Relaxed surfaces of La3PtSn (Pnma)

Miller indices refer to the conventional cell with roughly a = 8.4 Å, b = 4.8 Å, c = 15.4 Å. A slab's termination, or an adsorbate's site, needn't be the most stable one. Unless it was free, the lattice is the bulk crystal's, which may come from another functional.

A (101) slab (24 La, 8 Pt and 8 Sn atoms), relaxed in r2SCAN:
40
Lattice="4.8273 0 0 0 17.5386 0 0 0 30.9966" pbc="T T F"
La 3.62 6.437 7.996
Sn 1.207 8.42 8.811
La 1.207 11.632 8.876
La 1.207 2.648 9.172
Pt 3.62 4.48 9.875
Sn 3.62 0.694 10.245
Pt 3.62 12.005 10.621
La 3.62 14.861 10.708
La 1.207 5.984 11.119
La 3.62 9.262 11.078
La 3.62 3.139 12.436
La 1.207 0.129 12.597
La 1.207 12.195 12.578
Pt 1.207 14.956 12.631
Sn 1.207 8.707 13.46
Pt 1.207 4.625 13.596
La 3.62 6.362 14.412
La 3.62 14.805 14.5
Sn 3.62 0.72 14.98
La 3.62 10.431 15.168
La 1.207 3.025 15.829
Sn 1.207 12.736 16.016
La 1.207 16.19 16.497
La 1.207 7.094 16.585
Pt 3.62 8.832 17.4
Sn 3.62 4.749 17.537
La 3.62 1.261 18.418
La 3.62 13.327 18.399
Pt 3.62 16.039 18.365
La 1.207 10.317 18.561
La 1.207 4.194 19.918
La 3.62 7.473 19.878
La 1.207 16.133 20.289
Pt 1.207 1.452 20.375
Sn 1.207 12.762 20.751
Pt 1.207 8.976 21.122
La 3.62 10.809 21.825
La 3.62 1.824 22.121
Sn 3.62 5.037 22.185
La 1.207 7.019 23

A (103) slab (36 La, 12 Pt and 12 Sn atoms), relaxed in r2SCAN:
60
Lattice="4.8273 0 0 0 29.6716 0 0 0 27.897" pbc="T T F"
La 3.62 0.504 7.842
La 1.207 26.52 7.803
La 1.207 4.229 8.305
Pt 3.62 14.039 8.27
La 1.207 12.158 8.473
La 1.207 15.884 8.476
Pt 3.62 27.775 9.146
Pt 1.207 1.718 9.276
Sn 1.207 23.735 9.318
Sn 1.207 19.057 9.529
La 3.62 21.392 9.626
Sn 3.62 5.854 9.763
La 1.207 8.264 9.757
Sn 3.62 10.534 10.196
La 1.207 28.982 10.698
La 3.62 25.565 10.801
La 3.62 13.932 11.048
La 3.62 2.505 11.066
Pt 1.207 15.777 11.298
La 3.62 17.599 11.275
La 1.207 4.748 12.203
La 3.62 7.85 12.499
Pt 3.62 21.191 12.471
La 1.207 23.016 12.54
La 1.207 11.386 12.599
La 1.207 19.337 12.855
Sn 1.207 26.426 13.126
Sn 1.207 1.52 13.449
La 3.62 28.733 13.804
Pt 1.207 8.999 13.917
Pt 3.62 5.48 13.98
La 1.207 15.417 14.093
Sn 3.62 12.958 14.448
Sn 3.62 17.724 14.771
La 3.62 24.814 15.042
La 3.62 3.093 15.298
La 1.207 6.628 15.398
La 3.62 21.134 15.357
Pt 1.207 22.959 15.426
La 3.62 9.73 15.694
La 1.207 26.551 16.622
Pt 3.62 28.373 16.599
La 1.207 0.547 16.849
La 1.207 11.974 16.831
La 1.207 18.585 17.096
La 3.62 15.168 17.199
Sn 1.207 3.944 17.701
La 3.62 6.214 18.14
Sn 1.207 8.625 18.134
La 1.207 22.758 18.271
Sn 3.62 25.093 18.368
Pt 3.62 12.76 18.621
Sn 3.62 20.415 18.579
Pt 1.207 16.375 18.751
La 3.62 2.321 19.424
La 3.62 28.266 19.421
Pt 1.207 0.44 19.627
La 3.62 10.249 19.592
La 1.207 13.974 20.055
La 3.62 17.63 20.094

A (001) slab (12 La, 4 Pt and 4 Sn atoms), relaxed in r2SCAN:
20
Lattice="4.8273 0 0 0 8.4617 0 0 0 30.0482" pbc="T T F"
La 1.207 2.997 8.007
Sn 3.62 4.904 8.673
La 3.62 8.089 9.5
Pt 1.207 1.384 10.183
La 1.207 5.425 11.131
La 3.62 2.931 11.36
Pt 3.62 7.065 12.088
La 1.207 0.276 12.806
Sn 1.207 3.471 13.913
La 3.62 5.8 14.544
La 3.62 1.569 15.504
Sn 1.207 7.702 16.135
La 1.207 4.507 17.242
Pt 3.62 2.834 17.961
La 3.62 7.162 18.688
La 1.207 1.194 18.917
Pt 1.207 5.614 19.866
La 3.62 3.858 20.548
Sn 3.62 0.673 21.376
La 1.207 7.228 22.041

A (102) slab (24 La, 8 Pt and 8 Sn atoms), relaxed in r2SCAN with the first 18 atoms held:
40
Lattice="4.8273 0 0 0 22.8561 0 0 0 26.3754" pbc="T T F"
La 3.62 12.344 11.031
La 1.207 5.897 11.256
Pt 3.62 7.798 11.507
La 1.207 15.688 11.699
Sn 3.62 22.114 11.69
La 1.207 1.756 11.794
La 1.207 9.557 12.158
La 3.62 18.745 12.545
Sn 3.62 3.902 12.868
Sn 1.207 12.689 13.507
La 1.207 20.702 13.83
La 3.62 7.034 14.217
La 3.62 14.835 14.582
La 3.62 0.903 14.676
Sn 1.207 17.333 14.686
Pt 1.207 8.793 14.868
La 3.62 10.694 15.12
La 1.207 4.247 15.344
Sn 1.207 6.266 8.109
La 1.207 13.941 8.312
La 3.62 0.705 8.613
La 3.62 8.555 8.777
Pt 1.207 2.301 9.034
La 3.62 17.437 9.013
La 3.62 4.213 9.081
Sn 1.207 10.889 9.15
La 1.207 20.843 9.828
Pt 3.62 14.847 9.898
Pt 1.207 18.29 10.679
Pt 3.62 21.157 15.696
Pt 1.207 1.744 16.477
La 3.62 18.604 16.548
Sn 3.62 5.702 17.225
La 1.207 12.377 17.295
Pt 3.62 14.29 17.342
La 1.207 22.01 17.363
La 1.207 8.036 17.598
La 1.207 15.886 17.763
La 3.62 2.65 18.063
Sn 3.62 10.325 18.267
